Relaxed structures from a DFT study of Si in place of Zr at the 180° domain wall on (100) in polar orthorhombic (Pca21) ZrO2

They can include metastable forms and reference structures, such as a clean host or a free molecule. Learned potentials proposed many of the starting structures, and made any amorphous part.

The defect with the wall at one place (O128SiZr63), relaxed in r2SCAN+rVV10:
192
Lattice="5.0826 5.0604 0 -5.0826 5.0604 0 -0.0706 -0.079 42.0612" pbc="T T T"
Zr 0.049 4.93 0.156
Zr 0.049 9.989 0.155
O -2.811 5.795 0.604
O 2.267 5.796 0.605
O -1.285 3.409 1.265
O -1.285 8.47 1.266
O 1.256 3.599 1.363
O 1.256 8.661 1.363
O -0.487 0.763 1.958
O -0.486 5.823 1.96
Zr -2.465 4.908 2.452
Zr 2.617 4.908 2.452
Zr 0.031 2.561 2.783
Zr 0.031 7.622 2.784
O -3.13 6.658 3.263
O 1.953 6.658 3.263
O -1.214 3.951 3.87
O 3.869 3.951 3.87
O -3.762 3.93 4.013
O 1.321 3.93 4.013
O -0.629 1.58 4.56
O -0.629 6.641 4.56
Zr -2.492 2.569 5.08
Zr -2.492 7.629 5.08
Zr 0.049 4.917 5.415
Zr 0.049 9.977 5.415
O -3.176 5.912 5.93
O 1.906 5.911 5.93
O -1.219 3.547 6.484
O -1.219 8.608 6.484
O 1.323 3.553 6.657
O 1.323 8.613 6.657
O -0.638 0.856 7.195
O -0.638 5.917 7.195
Zr -2.493 4.931 7.72
Zr 2.589 4.931 7.72
Zr 0.046 2.575 8.051
Zr 0.046 7.635 8.051
O -3.18 6.648 8.576
O 1.903 6.648 8.576
O -1.218 3.954 9.116
O 3.864 3.954 9.116
O -3.761 3.955 9.291
O 1.321 3.955 9.291
O -0.638 1.593 9.839
O -0.638 6.653 9.839
Zr -2.494 2.586 10.358
Zr 2.588 2.586 10.358
Zr 0.051 4.938 10.689
Zr 0.051 9.998 10.689
O -3.174 5.927 11.211
O 1.909 5.927 11.211
O -1.219 3.573 11.755
O -1.219 8.633 11.755
O 1.322 3.564 11.918
O 1.322 8.624 11.919
O -0.617 0.865 12.496
O -0.617 5.925 12.496
Zr -2.494 4.947 12.993
Zr 2.589 4.947 12.993
Zr 0.055 2.598 13.325
Zr 0.055 7.659 13.326
O -3.132 6.702 13.824
O 1.95 6.701 13.825
O -1.23 3.953 14.399
O 3.853 3.953 14.4
O -3.774 4.006 14.522
O 1.309 4.005 14.522
O -0.511 1.664 15.186
O -0.512 6.724 15.187
Zr -2.501 2.595 15.62
Zr 2.581 2.594 15.62
Zr -5.008 4.937 15.944
Zr 0.076 4.937 15.944
O -2.85 5.801 16.351
O 2.235 5.801 16.351
O 1.224 3.374 17.093
O -1.318 3.701 17.097
O 1.224 8.434 17.092
O -1.319 8.76 17.1
O 0.212 0.748 17.834
O 0.215 5.808 17.835
Zr -2.711 4.948 18.245
Zr 2.373 4.949 18.245
Zr -0.134 2.602 18.566
Zr -0.134 7.661 18.568
O -2.118 6.733 19.01
O 2.967 6.732 19.009
O -3.947 4.022 19.656
O 1.137 4.022 19.659
O -1.404 3.97 19.802
O 3.677 3.965 19.809
O 0.516 1.658 20.357
O 0.515 6.714 20.357
Zr -2.693 2.626 20.867
Zr 2.387 2.625 20.868
Zr -0.138 4.975 21.193
Zr 4.941 4.98 21.198
O -1.979 5.983 21.718
O 3.089 5.977 21.72
O 1.12 8.668 22.242
O 1.126 3.612 22.257
O -1.423 3.614 22.458
O -1.423 8.688 22.482
O 0.584 0.933 22.953
O 0.577 5.985 22.968
Zr -2.685 4.984 23.511
Zr 2.392 4.986 23.527
Zr -0.125 2.631 23.827
Zr -0.142 7.683 23.826
O 3.172 6.636 24.43
O -1.934 6.655 24.427
O -3.975 3.986 24.822
O 1.119 3.99 24.87
O -1.415 3.994 25.111
O 3.643 3.964 25.184
O 0.613 1.625 25.571
O 0.657 6.682 25.571
Zr -2.653 2.613 26.178
Zr 2.387 2.597 26.211
Zr -0.138 5.055 26.445
Zr 4.959 4.986 26.461
O -1.88 6.027 27.101
O 3.24 6.056 27.252
O -3.769 3.864 27.353
O 1.246 3.86 27.496
O -1.356 3.671 27.721
O -1.186 8.538 27.902
O 0.796 1.111 28.04
O 0.622 6.341 28.185
Zr -2.774 5.015 28.837
Zr -0.247 2.532 28.915
Si -0.287 7.535 28.917
Zr 2.243 5.054 29.03
O -1.422 6.619 29.733
O 3.579 6.422 29.899
O 0.742 8.469 29.873
O 0.944 3.588 30.103
O -1.661 3.918 30.362
O 3.348 4.004 30.499
O -3.863 5.989 30.561
O 1.218 5.986 30.691
Zr 2.41 2.446 31.415
Zr 2.38 7.494 31.427
Zr -0.153 4.84 31.649
Zr 4.886 4.878 31.572
O -1.692 6 32.36
O 3.399 6.04 32.435
O 1.115 8.621 32.612
O 1.13 3.528 32.702
O -1.408 3.548 32.977
O -1.395 8.61 32.986
O 0.773 0.932 33.301
O 0.763 5.982 33.338
Zr -2.661 4.898 33.987
Zr 2.438 4.882 34.011
Zr -0.14 2.476 34.289
Zr -0.139 7.547 34.287
O -1.899 6.55 34.908
O 3.187 6.541 34.942
O -3.959 3.863 35.308
O 1.121 3.865 35.339
O -1.415 3.885 35.587
O 3.671 3.88 35.594
O 0.621 1.477 36.053
O 0.607 6.551 36.069
Zr 2.409 2.524 36.634
Zr 2.409 7.588 36.631
Zr -0.142 4.878 36.949
Zr -0.146 9.944 36.955
O -1.967 5.884 37.509
O 3.119 5.887 37.519
O 1.123 3.522 38.009
O 1.121 8.591 38.003
O -1.423 3.502 38.191
O -1.424 8.562 38.193
O 0.523 0.809 38.765
O 0.523 5.865 38.768
Zr -2.663 4.891 39.262
Zr 2.419 4.89 39.265
Zr -0.17 2.539 39.592
Zr -0.17 7.597 39.59
O -2.128 6.678 40.097
O 2.955 6.678 40.101
O -3.895 3.848 40.67
O 1.187 3.848 40.673
O -1.352 4.033 40.791
O 3.73 4.032 40.792
O 0.207 1.646 41.438
O 0.203 6.708 41.44
Zr 2.395 2.517 41.89
Zr 2.394 7.578 41.89

The defect with the wall at one place (O128SiZr63), relaxed in r2SCAN+rVV10:
192
Lattice="5.0826 5.0604 0 -5.0826 5.0604 0 -0.0706 -0.079 42.0612" pbc="T T T"
Zr -4.98 4.987 0.164
Zr 0.102 4.988 0.164
O -2.78 5.856 0.603
O 2.304 5.856 0.602
O -1.23 3.476 1.262
O -1.229 8.536 1.258
O 1.313 3.66 1.369
O 1.312 8.718 1.368
O -0.445 0.829 1.955
O -0.446 5.887 1.955
Zr -2.414 4.972 2.457
Zr 2.669 4.971 2.457
Zr 0.084 2.623 2.785
Zr 0.083 7.681 2.786
O -3.086 6.719 3.26
O 1.996 6.716 3.264
O -1.16 4.014 3.864
O 3.923 4.012 3.853
O -3.708 3.993 4.011
O 1.375 3.992 4.021
O -0.59 1.641 4.544
O -0.586 6.696 4.55
Zr -2.438 2.635 5.081
Zr 2.645 2.633 5.084
Zr -4.98 4.99 5.407
Zr 0.102 4.98 5.418
O -3.137 5.987 5.931
O 1.937 5.995 5.94
O -1.16 8.683 6.441
O -1.164 3.615 6.475
O 1.383 3.629 6.679
O 1.381 8.68 6.651
O -0.608 0.945 7.168
O -0.61 5.992 7.18
Zr -2.439 4.996 7.722
Zr 2.652 5.002 7.723
Zr 0.106 7.693 8.02
Zr 0.09 2.642 8.069
O -3.161 6.687 8.606
O 1.908 6.675 8.629
O 3.936 3.986 9.017
O -1.158 4.032 9.105
O -3.692 4.013 9.267
O 1.383 4.018 9.346
O -0.637 1.646 9.8
O -0.614 6.716 9.839
Zr 2.659 2.645 10.378
Zr -2.457 2.667 10.387
Zr -4.963 4.99 10.635
Zr 0.156 5.066 10.695
O 1.916 6.038 11.328
O -3.229 6.097 11.348
O 3.792 3.862 11.557
O -1.142 3.734 11.723
O -3.699 3.661 11.881
O 1.389 3.687 12.005
O -0.673 1.031 12.357
O -0.746 6.168 12.503
Zr -2.526 4.856 12.996
Zr 2.804 5.003 13.011
Zr 0.203 2.597 13.205
Si -0.146 7.055 13.718
O 1.435 6.657 13.928
O -3.376 6.521 14.005
O -0.914 8.496 14.104
O -1.054 3.707 14.378
O 1.549 3.949 14.64
O -3.507 4.024 14.702
O 3.933 6.103 14.851
O -0.839 6.303 15.055
Zr -2.501 2.483 15.616
Zr -2.478 7.53 15.656
Zr 0.121 9.92 15.875
Zr 0.119 4.75 16.003
O 1.737 5.943 16.596
O -3.324 5.961 16.603
O -1.163 8.575 16.894
O -1.181 3.434 16.999
O 1.373 3.49 17.248
O 1.351 8.57 17.232
O -0.695 0.833 17.649
O -0.733 5.868 17.686
Zr -2.49 4.851 18.285
Zr 2.639 4.884 18.258
Zr 0.077 2.464 18.606
Zr 0.093 7.519 18.56
O -3.215 6.524 19.181
O 1.887 6.541 19.162
O -1.182 3.854 19.637
O -1.172 8.899 19.59
O -3.727 3.852 19.856
O 1.365 3.862 19.854
O -0.661 1.467 20.34
O -0.635 6.544 20.345
Zr -2.465 2.505 20.918
Zr -2.452 7.564 20.903
Zr 0.091 4.859 21.225
Zr 0.094 9.917 21.227
O -3.167 5.863 21.771
O 1.915 5.863 21.772
O -1.173 3.495 22.281
O -1.171 8.563 22.269
O 1.37 3.492 22.477
O 1.367 8.554 22.479
O -0.608 0.809 23.001
O -0.611 5.869 23.003
Zr -2.453 4.876 23.542
Zr 2.629 4.874 23.539
Zr 0.095 2.515 23.867
Zr 0.094 7.572 23.868
O -3.135 6.594 24.392
O 1.946 6.593 24.39
O -1.171 3.894 24.922
O 3.912 3.891 24.918
O -3.715 3.902 25.094
O 1.368 3.902 25.093
O -0.58 1.544 25.664
O -0.579 6.605 25.666
Zr -2.448 2.535 26.172
Zr -2.448 7.595 26.172
Zr -4.978 4.88 26.499
Zr 0.104 4.879 26.5
O -3.09 5.844 26.993
O 1.993 5.844 26.993
O -1.183 3.538 27.566
O -1.183 8.6 27.564
O 1.357 3.485 27.693
O 1.357 8.545 27.694
O -0.463 0.772 28.352
O -0.462 5.832 28.352
Zr -2.453 4.909 28.794
Zr 2.63 4.91 28.794
Zr 0.123 2.561 29.115
Zr 0.121 7.622 29.114
O -2.794 6.766 29.515
O 2.286 6.766 29.515
O -1.268 3.81 30.257
O 3.815 3.812 30.257
O -3.811 4.137 30.258
O 1.272 4.137 30.258
O 0.268 1.712 31.002
O 0.265 6.772 31.002
Zr -2.661 2.576 31.411
Zr 2.423 2.576 31.411
Zr -0.085 4.917 31.734
Zr -0.084 9.978 31.734
O -2.074 5.847 32.158
O 3.01 5.847 32.158
O 1.189 3.509 32.828
O 1.188 8.57 32.828
O -1.356 3.559 32.943
O -1.355 8.62 32.943
O 0.543 0.812 33.526
O 0.543 5.872 33.525
Zr -2.639 4.917 34.023
Zr 2.444 4.917 34.023
Zr -0.093 2.57 34.356
Zr -0.093 7.63 34.356
O -1.976 6.658 34.841
O 3.106 6.658 34.841
O -3.908 3.955 35.427
O 1.175 3.955 35.427
O -1.365 3.951 35.575
O 3.717 3.951 35.575
O 0.576 1.599 36.142
O 0.576 6.659 36.141
Zr -2.637 2.585 36.651
Zr 2.445 2.585 36.651
Zr -0.092 4.93 36.987
Zr -0.092 9.99 36.987
O -1.966 5.915 37.488
O 3.117 5.914 37.488
O 1.178 3.567 38.053
O 1.178 8.627 38.053
O -1.37 3.55 38.186
O -1.37 8.61 38.185
O 0.539 0.839 38.797
O 0.539 5.9 38.797
Zr -2.616 4.941 39.277
Zr 2.466 4.941 39.277
Zr -0.119 2.594 39.608
Zr -0.119 7.655 39.607
O -2.1 6.742 40.09
O 2.982 6.743 40.089
O -3.841 3.905 40.691
O 1.242 3.905 40.691
O -1.3 4.093 40.787
O 3.783 4.094 40.786
O 0.226 1.711 41.451
O 0.227 6.771 41.451
Zr -2.631 2.577 41.9
Zr 2.451 2.576 41.899

The defect with the wall at one place (O128SiZr63), relaxed in r2SCAN+rVV10:
192
Lattice="5.0826 5.0604 0 -5.0826 5.0604 0 -0.0706 -0.079 42.0612" pbc="T T T"
Zr 0.054 4.948 0.166
Zr 0.054 10.008 0.166
O -2.815 5.815 0.614
O 2.267 5.815 0.614
O -1.28 3.431 1.273
O -1.28 8.492 1.274
O 1.262 3.617 1.375
O 1.262 8.678 1.375
O -0.485 0.783 1.97
O -0.485 5.843 1.97
Zr -2.461 4.928 2.462
Zr 2.621 4.928 2.462
Zr 0.036 2.58 2.793
Zr 0.036 7.641 2.793
O -3.126 6.677 3.273
O 1.956 6.677 3.273
O -1.21 3.97 3.879
O 3.873 3.97 3.879
O -3.758 3.95 4.023
O 1.325 3.95 4.023
O -0.625 1.601 4.57
O -0.625 6.661 4.57
Zr -2.488 2.59 5.09
Zr 2.594 2.59 5.09
Zr 0.054 4.937 5.425
Zr 0.054 9.998 5.425
O -3.172 5.932 5.939
O 1.91 5.932 5.939
O -1.215 3.569 6.494
O -1.215 8.629 6.494
O 1.328 3.574 6.666
O 1.328 8.634 6.666
O -0.633 0.878 7.205
O -0.633 5.938 7.205
Zr -2.489 4.953 7.729
Zr 2.593 4.953 7.729
Zr 0.05 2.596 8.06
Zr 0.05 7.657 8.06
O -3.175 6.671 8.585
O 1.907 6.671 8.585
O -1.214 3.976 9.126
O 3.868 3.976 9.126
O -3.757 3.978 9.299
O 1.325 3.978 9.3
O -0.633 1.616 9.848
O -0.634 6.676 9.849
Zr -2.49 2.61 10.366
Zr 2.592 2.61 10.366
Zr 0.056 4.961 10.698
Zr 0.055 10.02 10.698
O -3.17 5.95 11.22
O 1.914 5.949 11.22
O -1.215 3.597 11.764
O -1.216 8.656 11.766
O 1.327 3.587 11.926
O 1.327 8.646 11.924
O -0.611 0.887 12.505
O -0.61 5.949 12.505
Zr -2.49 4.971 13
Zr 2.592 4.971 13.001
Zr 0.059 2.622 13.334
Zr 0.06 7.684 13.334
O -3.123 6.731 13.831
O 1.956 6.727 13.832
O -1.227 3.977 14.409
O 3.855 3.977 14.414
O -3.771 4.038 14.523
O 1.31 4.035 14.528
O -0.5 1.688 15.191
O -0.5 6.752 15.196
Zr -2.499 2.617 15.625
Zr 2.585 2.619 15.625
Zr -5.003 4.96 15.953
Zr 0.073 4.958 15.951
O -2.821 5.826 16.36
O 2.248 5.827 16.37
O 1.228 3.396 17.091
O -1.318 3.715 17.113
O 1.222 8.45 17.077
O -1.321 8.787 17.128
O 0.24 0.777 17.832
O 0.225 5.829 17.843
Zr -2.71 4.967 18.254
Zr 2.364 4.964 18.262
Zr -0.124 2.626 18.575
Zr -0.138 7.684 18.569
O -2.095 6.735 19.064
O 3.013 6.716 19.061
O -3.961 4.019 19.602
O 1.13 4.031 19.653
O -1.405 3.995 19.823
O 3.656 3.967 19.881
O 0.573 6.734 20.339
O 0.53 1.679 20.356
Zr -2.667 2.619 20.895
Zr 2.379 2.619 20.925
Zr -0.143 5.049 21.182
Zr 4.958 4.973 21.2
O -1.932 6.016 21.792
O 3.18 6.024 21.931
O -3.784 3.832 22.109
O 1.226 3.829 22.253
O -1.367 3.671 22.442
O -1.199 8.534 22.616
O 0.738 1.061 22.805
O 0.583 6.314 22.928
Zr -0.247 2.547 23.643
Zr -2.792 5.007 23.567
Si -0.304 7.535 23.641
Zr 2.225 5.054 23.758
O -1.459 6.633 24.445
O 3.537 6.445 24.591
O 0.724 8.461 24.609
O 0.938 3.583 24.85
O -1.666 3.923 25.092
O 3.342 4.015 25.228
O -3.873 5.986 25.304
O 1.199 5.984 25.427
Zr 2.412 2.442 26.142
Zr 2.378 7.483 26.151
Zr -0.191 9.921 26.308
Zr -0.153 4.827 26.391
O -1.69 5.998 27.09
O 3.402 6.037 27.154
O 1.114 8.608 27.345
O 1.131 3.515 27.44
O -1.409 3.544 27.715
O -1.395 8.606 27.722
O 0.772 0.917 28.039
O 0.768 5.971 28.072
Zr -2.662 4.893 28.722
Zr 2.439 4.876 28.746
Zr -0.134 2.468 29.021
Zr -0.134 7.538 29.018
O -1.886 6.535 29.645
O 3.2 6.526 29.676
O -3.955 3.853 30.037
O 1.126 3.858 30.07
O -1.411 3.869 30.332
O 3.675 3.865 30.337
O 0.64 1.464 30.772
O 0.626 6.538 30.787
Zr 2.414 2.514 31.372
Zr 2.414 7.577 31.369
Zr -0.136 4.875 31.678
Zr -0.14 9.94 31.683
O -1.941 5.89 32.251
O 3.145 5.893 32.259
O 1.126 3.518 32.733
O 1.124 8.586 32.726
O -1.415 3.513 32.958
O -1.415 8.574 32.959
O 0.584 0.838 33.456
O 0.584 5.896 33.459
Zr -2.673 4.892 34.005
Zr 2.41 4.892 34.008
Zr -0.138 2.529 34.331
Zr -0.138 7.587 34.329
O -1.972 6.596 34.876
O 3.111 6.596 34.879
O -3.956 3.901 35.383
O 1.126 3.902 35.387
O -1.413 3.913 35.582
O 3.67 3.912 35.582
O 0.56 1.541 36.12
O 0.559 6.603 36.121
Zr -2.679 2.545 36.642
Zr 2.404 2.545 36.642
Zr -0.139 4.895 36.974
Zr -0.14 9.955 36.973
O -1.993 5.887 37.504
O 3.089 5.887 37.504
O 1.13 3.536 38.039
O 1.13 8.597 38.038
O -1.418 3.514 38.193
O -1.418 8.574 38.193
O 0.505 0.809 38.792
O 0.505 5.87 38.792
Zr -2.662 4.904 39.274
Zr 2.421 4.904 39.274
Zr -0.165 2.555 39.604
Zr -0.165 7.616 39.604
O -2.137 6.699 40.101
O 2.946 6.699 40.101
O -3.89 3.866 40.69
O 1.193 3.866 40.691
O -1.348 4.051 40.797
O 3.735 4.051 40.797
O 0.194 1.667 41.454
O 0.194 6.728 41.454
Zr -2.681 2.536 41.9
Zr 2.401 2.536 41.9

The defect with the wall at one place (O128SiZr63), relaxed in r2SCAN+rVV10:
192
Lattice="5.0826 5.0604 0 -5.0826 5.0604 0 -0.0706 -0.079 42.0612" pbc="T T T"
Zr 0.058 4.945 0.175
Zr 0.058 10.005 0.175
O -2.814 5.811 0.612
O 2.268 5.812 0.612
O -1.274 3.431 1.274
O -1.274 8.492 1.274
O 1.268 3.616 1.375
O 1.268 8.676 1.375
O -0.483 0.783 1.968
O -0.483 5.843 1.969
Zr -2.458 4.929 2.467
Zr 2.624 4.929 2.467
Zr 0.04 2.58 2.797
Zr 0.04 7.641 2.797
O -3.123 6.679 3.267
O 1.96 6.679 3.268
O -1.205 3.973 3.876
O 3.877 3.973 3.876
O -3.753 3.951 4.016
O 1.329 3.951 4.017
O -0.622 1.603 4.563
O -0.622 6.663 4.563
Zr -2.484 2.593 5.09
Zr 2.599 2.593 5.09
Zr 0.058 4.94 5.423
Zr 0.058 10 5.423
O -3.168 5.934 5.928
O 1.914 5.934 5.928
O -1.21 3.57 6.486
O -1.21 8.63 6.486
O 1.333 3.578 6.655
O 1.333 8.638 6.655
O -0.63 0.881 7.191
O -0.629 5.941 7.19
Zr -2.485 4.957 7.724
Zr 2.598 4.957 7.724
Zr 0.055 2.599 8.053
Zr 0.055 7.66 8.053
O -3.172 6.675 8.571
O 1.91 6.674 8.57
O -1.208 3.983 9.112
O 3.875 3.983 9.111
O -3.751 3.981 9.286
O 1.332 3.98 9.287
O -0.635 1.619 9.824
O -0.635 6.68 9.824
Zr -2.484 2.616 10.357
Zr 2.598 2.616 10.357
Zr -5.024 4.967 10.685
Zr 0.059 4.969 10.685
O -3.174 5.962 11.204
O 1.91 5.961 11.203
O -1.208 3.601 11.745
O -1.209 8.662 11.744
O 1.334 3.601 11.918
O 1.333 8.658 11.914
O -0.626 0.907 12.462
O -0.624 5.967 12.462
Zr -2.486 4.981 12.988
Zr 2.598 4.982 12.988
Zr 0.061 2.626 13.318
Zr 0.06 7.687 13.319
O -3.156 6.71 13.832
O 1.922 6.709 13.83
O -1.206 4.006 14.38
O 3.876 4.006 14.378
O -3.75 4.02 14.527
O 1.333 4.012 14.539
O -0.602 1.662 15.112
O -0.606 6.717 15.118
Zr -2.482 2.644 15.614
Zr 2.6 2.646 15.617
Zr -5.016 4.992 15.947
Zr 0.07 4.985 15.952
O 1.973 5.94 16.429
O -3.117 5.951 16.442
O -1.224 3.645 17.031
O -1.222 8.711 17.016
O 1.32 3.579 17.149
O 1.315 8.632 17.103
O -0.488 0.891 17.794
O -0.464 5.929 17.799
Zr -2.491 5.017 18.23
Zr 2.584 5.021 18.237
Zr 0.077 7.741 18.541
Zr 0.08 2.681 18.588
O -2.774 6.863 19
O 2.282 6.879 18.971
O -3.871 4.242 19.607
O 3.764 3.923 19.688
O 1.232 4.264 19.723
O -1.306 3.967 19.764
O 0.235 1.825 20.445
O 0.244 6.892 20.455
Zr -2.696 2.686 20.863
Zr 2.4 2.692 20.892
Zr 4.943 4.983 21.138
Zr -0.148 5.081 21.206
O -2.067 5.999 21.745
O 3.035 6.032 21.731
O -3.832 3.804 22.101
O 1.125 3.684 22.278
O 3.677 3.681 22.346
O -1.4 3.705 22.476
O 0.553 0.968 22.894
O 0.659 6.127 23.028
Zr 2.487 4.86 23.478
Zr -2.858 4.986 23.493
Zr -0.229 2.614 23.711
Si 0.077 7.064 24.216
O 3.276 6.562 24.441
O -1.516 6.685 24.389
O 0.864 8.503 24.61
O 1.014 3.733 24.898
O -1.59 3.958 25.122
O 3.474 4.041 25.188
O 1.07 1.084 25.357
O 0.747 6.332 25.571
Zr 2.458 2.499 26.107
Zr 2.426 7.535 26.135
Zr -0.157 9.92 26.373
Zr -0.163 4.749 26.507
O -1.8 5.941 27.078
O 3.267 5.961 27.072
O 1.125 8.577 27.394
O 1.141 3.434 27.505
O -1.417 3.491 27.737
O -1.392 8.574 27.722
O 0.637 0.828 28.155
O 0.68 5.866 28.187
Zr -2.682 4.889 28.75
Zr 2.447 4.857 28.776
Zr -0.117 2.472 29.101
Zr -0.132 7.527 29.056
O -1.931 6.549 29.65
O 3.168 6.533 29.667
O -3.95 3.846 30.087
O 1.143 3.864 30.134
O -1.405 3.869 30.345
O 3.687 3.859 30.346
O 0.619 1.477 30.834
O 0.593 6.553 30.839
Zr 2.426 2.512 31.41
Zr 2.412 7.57 31.395
Zr -0.13 4.865 31.717
Zr -0.132 9.924 31.719
O -1.953 5.87 32.264
O 3.129 5.87 32.263
O 1.134 3.501 32.774
O 1.133 8.569 32.762
O -1.409 3.499 32.97
O -1.406 8.562 32.972
O 0.573 0.816 33.487
O 0.577 5.877 33.489
Zr -2.667 4.881 34.031
Zr 2.415 4.883 34.034
Zr -0.131 2.521 34.358
Zr -0.131 7.578 34.359
O -1.976 6.595 34.886
O 3.106 6.595 34.888
O -3.95 3.898 35.408
O 1.133 3.9 35.413
O -1.406 3.907 35.593
O 3.677 3.906 35.593
O 0.56 1.539 36.138
O 0.559 6.6 36.139
Zr -2.673 2.54 36.663
Zr 2.409 2.54 36.663
Zr -0.134 4.888 36.995
Zr -0.134 9.949 36.994
O -1.993 5.878 37.511
O 3.09 5.878 37.511
O 1.135 3.528 38.055
O 1.135 8.589 38.053
O -1.412 3.508 38.201
O -1.412 8.569 38.201
O 0.506 0.802 38.803
O 0.507 5.862 38.803
Zr -2.657 4.899 39.289
Zr 2.426 4.899 39.29
Zr -0.161 2.55 39.618
Zr -0.161 7.611 39.618
O -2.137 6.698 40.104
O 2.946 6.698 40.104
O -3.885 3.862 40.698
O 1.198 3.862 40.698
O -1.343 4.049 40.801
O 3.74 4.049 40.801
O 0.192 1.666 41.461
O 0.192 6.726 41.461
Zr -2.676 2.533 41.911
Zr 2.407 2.533 41.911

The defect with the wall at one place (O128SiZr63), relaxed in r2SCAN+rVV10:
192
Lattice="5.0826 5.0604 0 -5.0826 5.0604 0 -0.0706 -0.079 42.0612" pbc="T T T"
Zr 0.084 4.97 0.163
Zr 0.084 10.031 0.163
O -2.8 5.83 0.612
O 2.281 5.831 0.612
O -1.253 3.439 1.265
O -1.253 8.499 1.265
O 1.286 3.627 1.373
O 1.286 8.688 1.373
O -0.468 0.789 1.962
O -0.467 5.85 1.963
Zr -2.434 4.924 2.461
Zr 2.648 4.924 2.461
Zr 0.062 2.581 2.793
Zr 0.062 7.641 2.793
O -3.105 6.669 3.27
O 1.978 6.669 3.27
O -1.184 3.958 3.876
O 3.899 3.959 3.876
O -3.729 3.937 4.023
O 1.353 3.937 4.023
O -0.598 1.583 4.564
O -0.598 6.643 4.564
Zr -2.462 2.565 5.091
Zr -2.462 7.626 5.091
Zr 0.081 4.918 5.427
Zr 0.081 9.979 5.427
O -3.145 5.907 5.94
O 1.938 5.907 5.94
O -1.184 3.536 6.489
O -1.184 8.597 6.49
O 1.356 3.544 6.668
O 1.356 8.604 6.668
O -0.611 0.843 7.201
O -0.611 5.904 7.201
Zr -2.457 4.908 7.734
Zr 2.626 4.908 7.734
Zr 0.082 2.554 8.064
Zr 0.082 7.615 8.063
O -3.153 6.617 8.589
O 1.929 6.617 8.589
O -1.183 3.922 9.124
O 3.899 3.923 9.125
O -3.723 3.92 9.31
O 1.359 3.919 9.311
O -0.611 1.552 9.839
O -0.611 6.613 9.839
Zr -2.459 2.543 10.375
Zr -2.459 7.603 10.375
Zr 0.084 4.902 10.703
Zr 0.083 9.961 10.703
O -3.152 5.892 11.233
O 1.932 5.891 11.233
O -1.18 3.523 11.761
O -1.18 8.583 11.764
O 1.36 3.524 11.95
O 1.36 8.582 11.948
O -0.611 0.826 12.481
O -0.61 5.888 12.48
Zr -2.455 4.888 13.015
Zr 2.627 4.889 13.015
Zr 0.089 2.534 13.343
Zr 0.087 7.595 13.345
O -3.146 6.601 13.872
O 1.932 6.598 13.873
O -1.178 3.901 14.403
O 3.903 3.903 14.41
O -3.719 3.907 14.581
O 1.365 3.902 14.586
O -0.598 1.534 15.123
O -0.602 6.596 15.123
Zr -2.454 2.525 15.651
Zr -2.457 7.586 15.655
Zr 0.093 4.879 15.985
Zr 0.087 9.94 15.984
O -3.143 5.867 16.506
O 1.954 5.862 16.512
O -1.176 3.502 17.047
O -1.179 8.562 17.064
O 1.363 3.498 17.22
O 1.365 8.55 17.198
O -0.591 0.793 17.775
O -0.584 5.865 17.759
Zr -2.445 4.869 18.275
Zr 2.627 4.869 18.294
Zr 0.094 2.508 18.642
Zr 0.085 7.588 18.616
O -3.097 6.616 19.13
O 1.945 6.591 19.146
O -1.174 3.891 19.692
O -3.714 3.922 19.779
O 1.363 3.91 19.836
O 3.895 3.892 19.754
O -0.524 1.529 20.437
O -0.556 6.608 20.397
Zr -2.456 2.527 20.9
Zr -2.476 7.57 20.915
Zr 0.123 4.901 21.259
Zr 0.131 9.85 21.277
O -3.074 5.828 21.725
O 2.095 5.767 21.763
O -1.187 3.553 22.313
O 1.391 8.487 22.331
O 1.327 3.425 22.447
O -1.172 8.367 22.555
O -0.512 5.903 23.012
O -0.279 0.651 23.087
Zr -2.547 4.769 23.45
Zr 2.677 4.913 23.546
Zr -0.022 2.541 23.838
Si -0.805 7.287 23.936
O -2.384 6.744 24.307
O 2.928 6.771 24.306
O -1.242 3.919 24.992
O 1.299 4.151 24.956
O -1.235 8.771 24.992
O -3.728 4.261 25.067
O 0.231 6.787 25.241
O 0.442 1.733 25.674
Zr -2.675 2.682 26.037
Zr 2.363 2.636 26.204
Zr -0.093 5.028 26.388
Zr -0.084 10.001 26.407
O 3.016 5.922 26.868
O -1.974 5.964 26.929
O 1.124 3.621 27.54
O 1.127 8.611 27.528
O -1.392 3.617 27.613
O -1.403 8.692 27.674
O 0.564 6.015 28.122
O 0.578 0.898 28.188
Zr -2.656 4.964 28.714
Zr 2.415 5.01 28.709
Zr -0.121 2.628 29.047
Zr -0.124 7.703 29.068
O -1.978 6.688 29.57
O 3.108 6.713 29.558
O -3.934 4.009 30.133
O 1.142 4.012 30.115
O -1.393 3.997 30.284
O 3.685 4 30.3
O 0.561 1.639 30.826
O 0.582 6.683 30.81
Zr -2.657 2.625 31.361
Zr 2.418 2.621 31.354
Zr -0.115 4.975 31.688
Zr 4.966 4.979 31.692
O -1.968 5.969 32.213
O 3.113 5.97 32.212
O 1.148 3.599 32.751
O 1.148 8.656 32.753
O -1.391 3.6 32.929
O -1.392 8.662 32.934
O 0.577 0.903 33.468
O 0.575 5.965 33.463
Zr -2.656 4.968 33.998
Zr 2.425 4.967 33.998
Zr -0.118 2.614 34.33
Zr -0.119 7.675 34.329
O -1.967 6.68 34.854
O 3.117 6.68 34.852
O -3.931 3.981 35.39
O 1.151 3.98 35.39
O -1.39 3.986 35.565
O 3.692 3.985 35.567
O 0.568 1.617 36.115
O 0.569 6.676 36.114
Zr -2.656 2.605 36.635
Zr 2.427 2.605 36.636
Zr -0.114 4.958 36.971
Zr 4.969 4.957 36.971
O -1.978 5.939 37.49
O 3.104 5.94 37.49
O 1.154 3.585 38.034
O 1.154 8.645 38.034
O -1.391 3.565 38.18
O -1.391 8.625 38.181
O 0.528 0.854 38.785
O 0.528 5.914 38.785
Zr -2.638 4.941 39.269
Zr 2.445 4.942 39.269
Zr -0.142 2.599 39.601
Zr -0.142 7.659 39.601
O -2.111 6.734 40.092
O 2.972 6.734 40.093
O -3.861 3.894 40.684
O 1.222 3.894 40.684
O -1.322 4.085 40.79
O 3.761 4.085 40.791
O 0.222 1.692 41.444
O 0.22 6.752 41.444
Zr -2.659 2.551 41.899
Zr 2.424 2.551 41.899
